Relaxed surfaces of Sr2KAs (R-3m)

Miller indices refer to the conventional cell with roughly a = 4.5 Å, c = 31.2 Å. A slab's termination, or an adsorbate's site, needn't be the most stable one. Unless it was free, the lattice is the bulk crystal's, which may come from another functional.

A (0001) slab (1 As, 1 K and 2 Sr atoms, net moment 0.5 μB), relaxed in r2SCAN+rVV10 with the first atom held:
4
Lattice="4.564 0 0 -2.282 3.9526 0 0 0 22.8137" pbc="T T F"
Sr 0 2.635 11.865
K 0 0 8.066
As 2.282 1.318 13.519
Sr 0 0 15.032
